Relaxed structures: amorphous La32Nb28Zr28Bi12 oxide

A learned potential made each cell by melting and quenching, and DFT then relaxed it at 0 K.

A cell of the glass, with its volume free (Bi4La11Nb9O65Zr10), relaxed in r2SCAN+rVV10:
99
Lattice="11.2382 0 0 0 11.2382 0 0 0 11.2382" pbc="T T T"
O 0.572 4.301 0.001
Nb 7.353 8.613 0.013
O 5.22 1.117 0.195
O 5.297 4.111 0.381
O 10.271 10.618 0.406
Nb 1.527 5.865 0.589
O 8.954 7.858 0.669
O 10.226 2.532 1.007
O 0.094 6.905 0.998
La 1.004 9.366 0.953
O 2.835 7.343 1.128
O 3.125 10.868 1.154
O 7.242 10.05 1.388
Zr 5.207 10.583 1.415
O 7.584 2.899 1.486
O 9.284 5.274 1.616
O 3.054 2.252 1.725
Zr 0.947 2.87 1.659
Zr 4.264 4.028 1.997
O 2.202 4.652 1.98
Nb 9.063 3.452 2.492
Nb 9.457 7.019 2.525
La 9.166 10.728 2.608
O 0.767 0.876 2.693
O 4.444 6.009 2.738
O 10.466 8.753 2.737
O 4.819 8.956 2.652
O 2.128 9.153 3.037
Zr 2.745 0.506 3.122
O 4.952 0.457 3.089
Nb 3.422 7.668 3.135
O 11.073 3.509 3.22
O 7.824 7.354 3.231
O 9.096 1.71 3.392
O 5.347 3.584 3.539
O 8.158 4.178 3.987
O 10.387 6.499 4.082
O 2.007 6.776 4.12
La 6.274 5.724 4.313
O 7.497 10.894 4.441
O 2.445 2.123 4.525
La 6.805 2.104 4.607
Bi 0.431 8.225 4.712
La 11.039 1.685 4.886
La 5.195 10.037 4.937
O 2.954 10.878 4.88
O 4.304 7.827 5.026
O 10.126 10.59 4.983
La 2.337 4.509 5.224
O 4.445 5.256 5.677
O 5.289 1.105 6.025
O 8.84 1.424 6.024
Nb 8.548 10.714 6.055
O 0.215 3.654 6.212
Zr 3.288 1.208 6.279
O 0.17 6.784 6.435
Bi 10.047 5.214 6.475
O 6.537 6.551 6.567
O 6.827 9.707 6.587
O 7.043 3.84 6.741
Zr 4.269 6.806 6.928
O 9.222 8.974 6.977
O 2.862 2.974 7.059
O 2.466 5.833 7.249
O 3.98 10.447 7.277
O 1.613 0.425 7.356
O 0.797 9.084 7.446
Zr 7.416 8.065 7.654
O 8.255 0.021 8.003
Nb 6.752 5.006 8.11
Bi 8.495 2.12 8.249
Zr 1.127 7.057 8.236
Nb 2.314 10.136 8.237
O 2.972 8.131 8.304
O 5.536 8.177 8.346
O 8.258 6.266 8.38
O 10.975 5.184 8.517
O 5.022 5.545 8.573
La 1.332 3.371 8.687
La 5.807 10.914 8.734
Bi 10.327 9.626 8.826
O 10.702 1.835 8.928
O 6.27 1.937 8.98
O 10.715 7.665 9.468
O 7.939 9.038 9.511
O 3.425 0.123 9.551
O 7.529 4.234 9.717
O 1.359 9.841 9.896
O 2.088 6.203 10.051
O 3.238 2.917 10.154
La 4.382 7.295 10.287
La 9.544 5.789 10.406
O 8.374 1.529 10.482
Zr 10.343 1.189 10.799
Zr 6.579 2.675 10.88
O 5.447 9.417 10.868
Nb 3.194 1.326 10.985
O 6.552 6.98 11.106
O 1.229 1.462 11.171

A cell of the glass, with its volume free (Bi4La10Nb10O64Zr9), relaxed in r2SCAN+rVV10:
97
Lattice="11.2224 0 0 0 11.2224 0 0 0 11.2224" pbc="T T T"
O 10.027 1.438 0.116
Zr 3.908 10.519 0.072
O 9.371 10 0.264
Zr 0.049 10.939 0.481
Zr 0.013 3.097 0.748
O 7.267 4.152 0.699
O 5.155 6.141 0.702
O 0.539 8.939 0.788
O 7.59 6.854 0.885
O 4.347 2.943 1.006
O 5.81 10.309 0.955
O 1.823 6.611 1.05
Zr 5.91 8.146 1.119
O 0.859 1.357 1.667
Nb 2.798 2.152 1.674
Zr 6.874 2.377 1.792
O 3.617 0.396 1.863
O 1.894 4.019 1.875
O 10.654 4.712 1.872
La 9.399 8.254 1.88
O 7.841 0.374 1.951
Nb 6.51 5.421 1.96
O 4.039 8.844 2.279
O 8.797 2.604 2.546
Nb 0.983 5.791 2.61
O 10.386 10.713 2.616
O 7.18 8.73 2.686
O 6.037 3.987 3.015
O 5.482 6.799 3.055
O 10.983 7.037 3.117
Nb 9.225 0.745 3.311
O 7.914 5.973 3.281
La 5.879 10.576 3.368
O 6.164 1.559 3.552
O 2.675 2.154 3.605
O 2.747 6.258 3.574
Nb 3.814 7.82 3.81
Bi 2.167 0.015 4.032
La 9.529 4.327 4.022
O 0.731 4.783 4.331
O 10.41 1.942 4.434
O 8.243 11.16 4.629
Zr 6.826 7.092 4.706
Bi 2.696 4.176 4.875
O 5.316 8.653 4.863
O 2.669 8.837 4.859
O 4.033 0.104 5.004
Bi 5.673 2.475 5.376
O 7.759 3.085 5.477
O 5.368 6.141 5.736
O 8.149 8.364 5.684
O 0.957 0.415 5.853
O 8.134 5.823 5.908
Nb 11.144 1.95 6.238
O 1.542 3.031 6.313
O 10.038 3.772 6.401
O 10.954 7.134 6.54
La 4.023 9.718 6.729
O 2.823 5.317 6.807
O 6.096 1.04 6.926
Nb 8.151 4.183 7.023
Nb 9.224 7.317 6.977
La 7.948 10.667 7.014
O 9.816 0.949 7.226
O 6.255 4.111 7.326
Zr 4.672 5.581 7.585
La 0.638 4.996 7.755
O 6.099 9.403 7.915
Bi 0.297 9.89 7.869
O 2.338 10.529 7.983
O 9.234 5.691 8.134
O 9.171 8.76 8.124
O 4.204 7.507 8.171
O 0.245 2.504 8.288
O 8.261 3.181 8.694
O 6.497 6.436 8.928
La 2.194 1.338 9.111
La 5.968 2.262 9.124
O 4.241 4.094 9.068
Nb 5.753 8.123 9.21
O 0.887 8.416 9.243
O 8.073 0.435 9.275
Zr 9.787 1.806 9.315
O 11.145 0.072 9.496
O 4.397 0.519 9.829
O 1.413 5.816 9.823
O 10.295 3.743 10.321
La 8.552 5.432 10.386
O 6.997 8.857 10.541
O 4.435 8.582 10.661
Nb 0.726 7.429 10.792
O 1.865 2.757 10.983
O 2.015 11.044 10.983
La 3.273 4.91 11.096
O 10.205 6.93 11.074
Zr 7.629 10.864 11.128
O 6.722 1.566 11.197

A cell of the glass, with its volume free (Bi4La11Nb9O63Zr9), relaxed in r2SCAN+rVV10:
96
Lattice="11.2151 0 0 0 11.2151 0 0 0 11.2151" pbc="T T T"
La 2.687 8.922 0.024
La 3.048 5.083 0.37
Zr 6.481 8.056 0.361
Nb 5.991 3.447 0.707
Bi 8.803 4.938 0.707
O 4.569 7.053 0.818
O 5.58 1.593 0.918
O 10.703 3.179 0.919
O 8.495 8.669 1.034
O 3.249 0.011 1.404
O 0.167 9.128 1.393
O 8.599 1.464 1.545
O 4.419 3.57 1.932
O 7.005 4.472 1.976
O 2.647 8.179 2.297
O 1.789 1.964 2.388
O 1.596 4.86 2.377
Nb 0.527 3.318 2.461
O 6.313 7.949 2.476
Zr 4.058 1.555 2.565
O 10.074 5.164 2.713
La 0.468 7.082 2.804
Nb 4.369 7.453 2.775
La 1.595 10.613 3.143
O 7.437 10.611 3.106
Nb 8.13 1.233 3.232
Zr 8.166 8.79 3.169
O 4.022 5.824 3.415
O 6.129 1.571 3.553
O 9.977 8.313 3.854
O 9.739 0.491 4.021
O 3.633 0.152 4.062
O 8.44 3.021 4.08
O 11.113 3.235 4.239
La 5.993 3.883 4.305
O 3.61 2.692 4.446
O 4.296 8.508 4.382
Nb 9.495 4.67 4.489
O 7.95 5.681 4.549
O 1.408 8.353 4.712
O 1.181 0.749 4.991
O 10.997 5.959 5.009
O 7.351 8.72 4.961
La 5.773 10.486 4.964
La 2.556 4.66 5.284
Zr 3.078 1.202 5.895
Bi 10.546 1.203 5.867
O 4.855 5.068 5.867
Bi 10.705 7.903 6.003
Zr 2.998 8.367 6.034
Bi 6.612 6.967 6.086
O 7.571 0.172 6.275
O 4.967 0.869 6.489
O 9.388 4.219 6.474
O 2.792 10.317 6.508
O 6.649 3.09 6.573
O 2.732 6.472 6.756
O 5.073 8.56 6.862
O 0.896 3.921 6.982
O 3.242 2.988 7.126
O 8.54 7.685 7.239
O 10.694 10.544 7.151
Nb 6.65 1.498 7.482
O 1.39 8.433 7.598
O 1.609 1.161 7.685
Nb 10.515 4.496 7.897
O 11.14 6.251 7.959
La 5.018 4.369 8.126
O 6.661 5.94 8.092
La 8.424 10.103 8.109
Zr 1.379 10.368 8.155
O 8.341 1.36 8.466
Nb 1.881 2.889 8.563
O 6.093 10.832 8.586
Zr 1.9 6.697 8.722
Zr 5.066 9.086 8.818
O 5.642 2.246 8.961
Zr 8.218 6.678 9.048
O 11.182 3.009 9.104
O 2.533 4.764 9.109
O 3.648 7.612 9.242
O 3.23 10.257 9.214
O 9.27 4.908 9.368
O 6.944 8.387 9.456
O 9.777 7.911 9.905
O 0.612 9.845 10.033
O 2.689 2.327 10.121
La 4.507 0.7 10.294
La 9.434 1.861 10.449
O 9.273 10.711 10.424
O 5.043 4.406 10.658
O 1.589 6.806 10.79
O 7.7 3.311 10.956
O 7.381 6.345 10.965
O 5.136 9.471 10.985
Nb 10.206 9.246 11.077

A cell of the glass, with its volume free (Bi4La11Nb9O65Zr10), relaxed in r2SCAN+rVV10:
99
Lattice="11.2774 0 0 0 11.2774 0 0 0 11.2774" pbc="T T T"
Zr 4.598 8.412 0.031
O 0.565 1.426 0.094
Zr 0.752 7.126 0.115
O 2.742 7.682 0.085
O 9.965 10.931 0.299
Nb 0.672 3.224 0.434
Zr 8.375 6.613 0.527
O 5.279 10.419 0.591
O 10.181 3.791 0.678
O 1.231 5.306 0.786
La 7.87 10.093 0.944
O 2.725 11.23 0.947
O 2.579 3.315 1.086
O 6.893 7.722 1.227
O 5.392 4.472 1.293
O 10.244 6.868 1.362
Nb 6.809 3.257 1.607
O 7.79 5.055 1.825
La 0.468 10.956 1.807
O 0.853 8.455 1.883
O 4.434 8.391 2.217
O 3.42 5.842 2.34
O 0.603 3.11 2.617
O 9.628 9.517 2.631
O 5.42 2.236 2.75
Nb 2.128 4.53 2.712
Bi 4.752 10.522 2.742
La 5.767 6.333 2.842
O 8.055 2.66 2.85
Nb 10.473 7.958 3.047
O 6.842 10.547 3.065
La 9.744 4.252 3.239
O 0.958 5.761 3.49
La 2.49 7.734 3.659
O 3.088 1.065 3.835
O 9.359 6.647 3.784
O 2.982 3.697 4.231
O 0.482 11.124 4.173
Nb 4.475 2.151 4.347
O 0.358 8.347 4.518
O 6.667 7.619 4.74
O 4.242 6.648 4.862
La 1.181 2.024 4.952
O 10.439 3.07 5.14
O 3.986 9.309 5.149
La 7.721 11.059 5.147
O 5.388 0.744 5.213
O 8.061 4.67 5.237
O 5.332 3.594 5.534
O 9.227 9.162 5.508
Zr 11.06 10.03 5.731
Nb 5.205 8.042 5.833
La 8.637 6.922 6.006
O 9.861 0.39 6.089
O 7.807 2.138 6.243
O 3.131 1.896 6.54
Nb 6.936 3.847 6.453
Bi 3.417 5.123 6.651
O 6.324 9.513 6.684
Zr 9.807 2.306 6.867
O 1.46 4.125 6.91
O 1.855 6.667 6.922
O 1.365 9.84 7.022
La 4.012 11.11 6.972
O 6.616 5.699 7.172
O 0.432 1.748 7.454
O 10.584 7.185 7.557
O 4.632 7.411 7.569
O 9.971 4.31 7.729
Zr 0.415 5.472 8.084
O 5.992 0.306 8.161
O 8.016 7.806 8.222
Zr 2.113 2.557 8.268
O 6.976 3.364 8.418
Bi 2.186 8.275 8.405
O 9.41 9.914 8.506
Zr 7.238 9.87 8.589
O 3.52 4.065 8.672
Zr 6.324 6.752 8.919
O 9.137 1.739 8.953
O 2.808 0.884 9.209
Nb 9.867 8.071 9.152
Zr 6.74 1.637 9.503
O 1.59 6.315 9.527
Bi 10.589 0.219 9.624
O 6.144 8.701 9.731
O 0.85 3.645 9.759
O 0.286 8.717 9.845
La 9.106 3.98 9.862
O 3.772 9.781 9.86
O 10.29 6.288 10.032
O 7.563 11.152 10.124
O 7.572 5.748 10.174
O 5.002 6.588 10.445
O 5.033 1.621 10.627
Nb 3.781 0.189 10.746
O 8.819 8.372 10.742
La 3.47 4.973 10.891
O 7.469 2.643 11.248

A cell of the glass, with its volume free (Bi4La10Nb10O64Zr9), relaxed in r2SCAN+rVV10:
97
Lattice="11.138 0 0 0 11.138 0 0 0 11.138" pbc="T T T"
O 4.745 5.639 0.04
O 3.943 11.021 0.038
O 0.267 6.393 0.135
O 10.572 9.027 0.143
Nb 5.739 0.532 0.467
O 9.932 0.723 0.54
O 4.905 2.319 0.622
Nb 9.762 7.431 0.744
O 7.687 4.149 1.064
O 10.444 3.702 1.195
Nb 8.941 2.357 1.423
O 7.317 1.315 1.535
O 2.745 4.161 1.473
O 8.394 8.607 1.577
O 5.374 8.084 1.679
La 3.504 9.256 1.68
Nb 3.93 5.533 1.753
O 2.744 6.947 1.801
Bi 0.219 0.015 1.938
O 1.537 1.654 1.893
O 5.511 10.644 2.266
Bi 0.486 5.093 2.373
O 9.874 6.429 2.397
Nb 6.828 8.946 2.522
O 10.101 1.53 2.921
Bi 7.675 5.174 2.913
O 5.407 4.991 2.966
O 8.342 3.126 3.256
O 6.903 7.441 3.584
O 2.537 10.875 3.594
La 6.183 1.399 3.703
O 4.214 2.612 3.829
O 3.018 5.231 4.023
La 1.971 2.344 4.067
O 11.133 4.061 4.34
O 7.25 9.879 4.314
O 3.885 8.616 4.661
Zr 9.624 2.443 4.844
Nb 4.472 4.316 4.786
O 8.092 1.165 4.861
Nb 3.228 10.354 5.207
O 0.29 1.463 5.439
O 6.231 3.429 5.365
O 4.946 11.091 5.389
La 6.093 8.049 5.682
O 8.958 4.068 5.894
O 5.163 5.741 5.937
O 10.123 9.878 5.866
Zr 8.281 10.72 6.022
O 11.035 7.237 6.123
O 3.406 3.482 6.196
O 7.796 6.478 6.347
La 2.839 7.009 6.322
O 2.612 0.747 6.386
Zr 10.719 5.169 6.374
O 1.929 9.291 6.368
Zr 7.064 4.684 6.741
O 1.541 5.258 6.749
O 9.521 1.274 6.973
Nb 0.075 8.891 7.012
Bi 4.698 1.572 7.218
O 7.402 9.268 7.216
O 7.122 0.672 7.446
Nb 0.506 1.422 7.387
O 0.286 3.333 7.406
O 4.431 8.07 7.677
Zr 2.459 3.921 8.089
O 0.573 10.704 8.146
O 7.659 3.283 8.198
O 9.929 5.551 8.156
O 4.708 10.858 8.369
La 8.362 7.307 8.474
O 1.36 7.853 8.519
O 10.103 8.878 8.533
O 1.974 1.866 8.625
O 6.346 5.594 8.604
O 3.289 5.822 8.628
Nb 8.445 1.605 8.719
O 4.228 3.113 8.895
Zr 6.584 10.269 8.95
La 2.761 9.95 9.062
O 10.449 1.616 9.15
Zr 4.966 6.961 9.317
O 8.588 10.878 9.333
O 6.456 8.245 9.472
O 6.489 1.255 9.847
O 1.511 4.452 9.867
La 10.306 4.23 9.982
Zr 1.868 6.625 9.964
Zr 10.548 10.629 9.967
La 6.231 3.705 10.31
O 3.314 8.011 10.419
O 8.603 2.589 10.527
O 8.768 6.464 10.706
O 1.259 10.947 10.843
O 6.613 10.142 11.014
La 2.657 2.117 11.071

A cell of the glass, with its volume free (Bi4La11Nb9O63Zr9), relaxed in r2SCAN+rVV10:
96
Lattice="11.1528 0 0 0 11.1528 0 0 0 11.1528" pbc="T T T"
O 5.116 9.047 0.107
O 2.08 9.172 0.097
O 3.172 4.774 0.16
Nb 1.241 4.937 0.246
La 5.794 6.846 0.169
O 8.408 6.081 0.365
O 0.805 6.733 0.433
O 8.309 9.554 0.441
Zr 6.415 10.508 0.431
O 9.241 1.799 0.713
O 4.241 0.147 0.977
O 7.145 3.679 1.244
Nb 0.52 8.909 1.162
O 6.532 1.204 1.352
O 10.853 10.578 1.41
Zr 3.585 9.327 1.515
O 10.015 7.951 1.64
O 4.167 7.417 1.92
O 1.29 4.365 2.029
Nb 8.044 2.001 2.231
La 0.193 2.11 2.219
O 4.594 3.719 2.268
O 6.616 6.023 2.345
O 6.749 9.794 2.444
O 1.7 8.685 2.614
Zr 8.922 9.58 2.596
La 9.098 6.034 2.838
O 9.416 3.426 2.856
Bi 4.366 1.102 3.014
La 3.132 5.625 2.99
O 8.674 0.47 3.14
O 2.237 1.481 3.148
Nb 6.189 4.345 3.078
O 4.12 10.111 3.474
O 8.18 7.949 3.592
O 6.891 2.645 3.704
Bi 6.105 8.418 3.964
O 10.324 9.501 4.095
O 10.894 1.437 4.413
O 5.096 5.165 4.533
O 7.608 4.95 4.566
O 0.94 3.695 4.766
O 1.957 6.284 4.755
La 1.169 8.533 5.088
Zr 1.668 1.792 5.208
O 10.107 5.851 5.2
O 3.851 1.706 5.313
La 9.569 3.402 5.3
O 6.893 9.623 5.597
O 2.029 10.762 5.646
O 3.65 8.36 5.672
La 9.617 10.962 5.752
Bi 4.277 10.52 5.938
Nb 6.467 5.244 6.127
Zr 1.462 5.023 6.235
O 8.371 1.81 6.558
O 2.311 3.176 6.823
O 6.015 6.954 6.809
O 8.854 7.876 6.838
O 0.417 1.251 6.91
O 5.607 3.864 6.928
Nb 9.765 6.305 7.049
O 0.562 6.83 7.032
O 8.168 5.103 7.095
O 0.043 9.694 7.067
Zr 4.191 2.356 7.247
O 10.842 4.28 7.242
O 5.839 1.087 7.446
O 3.328 5.668 7.388
Zr 4.102 7.733 7.5
Zr 7.219 8.979 7.57
O 3.185 0.595 7.744
Nb 1.476 10.759 7.75
O 5.265 9.302 7.888
O 8.364 10.641 7.932
O 2.467 9.059 7.974
Nb 7.5 1.39 8.21
Bi 0.444 2.672 8.581
O 9.506 2.053 9.022
O 3.791 3.125 9.137
O 9.939 6.475 9.093
La 1.138 7.59 9.23
Nb 3.613 5.09 9.274
O 0.779 0.27 9.357
O 6.967 2.835 9.358
O 1.618 5.144 9.377
O 3.782 7.027 9.524
O 7.413 8.009 9.457
O 7.133 0.32 9.971
O 5.4 4.983 10.042
La 9.711 11.14 10.292
O 10.714 8.889 10.368
La 8.711 3.913 10.46
Zr 9.045 7.673 10.546
O 11.081 3.657 10.964
La 5.229 2.781 11.089
